Relaxed structures: In0.125Ga0.875As/Al0.0625Ga0.9375As0.4375P0.5625 on GaAs(001)

Each layer is strained to the substrate's lattice, and an alloy is one quasirandom cell.

A superlattice of the two layers (Al2As35Ga42In4P13), relaxed in r2SCAN:
96
Lattice="7.9917 0 0 0 7.9917 0 0 0 33.5255" pbc="T T T"
In 0.026 0.028 0.708
Ga 0.006 3.987 0.709
Ga 3.971 7.977 0.749
Ga 3.988 4.012 0.758
As 6.006 4.086 2.115
As 1.986 3.993 2.187
As 5.912 7.899 2.18
As 2.078 0.008 2.278
In 5.981 2.013 3.647
Ga 2.002 5.977 3.643
Ga 5.989 5.979 3.642
Ga 2.013 2.02 3.659
As 0.088 1.998 5.144
As 3.996 5.979 5.068
As 7.991 5.993 5.064
As 3.908 2.006 5.164
Ga 0.013 4.011 6.514
Ga 3.983 4.013 6.51
Ga 0.014 7.976 6.516
Ga 3.981 7.97 6.512
As 2.012 4.01 7.921
As 5.98 3.997 7.902
As 1.999 7.979 7.941
As 5.991 7.99 7.922
Ga 2.014 2.012 9.329
Ga 5.976 2.012 9.332
Ga 2.011 5.983 9.327
Ga 5.974 5.981 9.331
As 0.003 2.084 10.706
As 0.011 5.912 10.682
As 3.992 1.993 10.785
As 3.976 5.997 10.762
Ga 0.028 4.015 12.185
Ga 3.975 4.009 12.187
In 0.023 7.979 12.213
Ga 3.976 7.976 12.204
As 5.997 4.085 13.543
As 2.004 3.995 13.658
As 5.896 7.893 13.663
As 2.096 0.002 13.754
Ga 2.022 2.018 15.128
In 5.981 2.031 15.096
Ga 2.025 5.973 15.123
Ga 5.97 5.952 15.101
As 7.984 5.979 16.5
As 0.085 2.002 16.593
As 3.921 2.021 16.634
As 4.008 5.959 16.563
Ga 7.967 7.964 17.939
Ga 0.014 4.013 17.969
Ga 3.987 4.001 18.027
Ga 4.03 7.977 17.964
P 6.008 0.002 19.296
P 1.983 4.007 19.322
P 6.012 3.99 19.291
As 1.992 7.973 19.332
Ga 6.04 2.007 20.631
Ga 6.002 5.982 20.602
Al 1.953 2.048 20.665
Ga 1.993 5.937 20.674
As 4.003 2.021 22.012
P 7.985 2.023 22.004
As 4.013 5.968 22.034
As 7.976 5.972 22.04
Ga 7.989 0.059 23.334
Ga 3.999 0.005 23.387
Ga 7.982 3.94 23.424
Ga 4.007 3.988 23.471
As 1.979 0.014 24.758
As 6.013 0.016 24.76
P 1.982 3.979 24.762
P 6.01 3.978 24.763
Ga 1.991 2.042 26.142
Ga 5.999 2.049 26.132
Ga 1.941 5.947 26.102
Ga 6.049 5.941 26.087
P 4.005 2.015 27.434
As 4.005 5.982 27.44
P 7.981 2.019 27.453
P 7.981 5.973 27.459
Ga 7.944 0.006 28.742
Ga 4.041 0.058 28.776
Ga 4.001 3.943 28.8
Ga 7.983 3.991 28.796
As 1.985 0.029 30.117
P 6.004 0.022 30.127
P 2.005 3.971 30.092
P 5.983 3.982 30.111
Ga 2.014 5.936 31.397
Ga 5.971 5.983 31.407
Ga 6.026 2.02 31.469
Al 1.96 2.063 31.497
P 7.984 2.107 32.807
As 0.01 5.907 32.752
As 3.976 5.989 32.842
As 3.997 2.004 32.881
